Relaxed structures: Fm-3m CaF2(111) on P63/mmc WSe2(0001)

3 cells of CaF2(111) on 4 of WSe2(0001), with [11-2] along [11-20]; the film is strained by −0.7% and −0.7% in the plane and +0.8% along its normal. The learned potential PET-MAD placed the film on the substrate, for up to three pairs of terminations. DFT then relaxed up to 6 Å on each side of the interface, with the rest of the substrate held and the rest of the film rigid, and the same atoms of each slab alone.

The strained slab of Fm-3m CaF2(111) alone (18 Ca and 36 F atoms), relaxed in r2SCAN+rVV10:
54
Lattice="6.5986 0 0 -3.2993 5.7146 0 0 0 30.72" pbc="T T F"
F 0.353 1.796 6.676
F 3.652 3.701 6.676
F 0.354 5.606 6.675
Ca 2.553 1.796 7.487
Ca -0.747 3.701 7.487
Ca 2.552 5.605 7.487
F 4.752 1.797 8.286
F 1.453 3.7 8.286
F -1.846 5.605 8.286
F 2.551 1.796 9.827
F -0.748 3.701 9.827
F 2.551 5.606 9.826
Ca 4.751 1.796 10.627
Ca 1.451 3.7 10.627
Ca -1.848 5.605 10.627
F 0.351 1.796 11.42
F 3.651 3.7 11.419
F 0.352 5.606 11.419
F 4.749 1.796 12.984
F 1.449 3.7 12.984
F -1.85 5.605 12.984
Ca 0.35 1.796 13.78
Ca 3.649 3.7 13.78
Ca 0.35 5.605 13.78
F 2.549 1.794 14.575
F -0.751 3.699 14.575
F 2.549 5.603 14.575
F 0.35 1.796 16.141
F 3.649 3.7 16.141
F 0.35 5.605 16.141
Ca 2.549 1.796 16.937
Ca -0.75 3.7 16.937
Ca 2.549 5.605 16.937
F 4.748 1.794 17.733
F 1.449 3.699 17.733
F -1.851 5.603 17.733
F 2.549 1.792 19.302
F -0.75 3.697 19.302
F 2.549 5.602 19.302
Ca 4.745 1.794 20.104
Ca 1.445 3.698 20.104
Ca -1.854 5.603 20.104
F 0.349 1.791 20.899
F 3.648 3.696 20.899
F 0.349 5.601 20.899
F 4.753 1.792 22.441
F 1.453 3.697 22.441
F -1.846 5.602 22.441
Ca 0.351 1.79 23.244
Ca 3.651 3.695 23.244
Ca 0.351 5.6 23.244
F 2.552 1.791 24.067
F -0.747 3.696 24.067
F 2.552 5.601 24.067
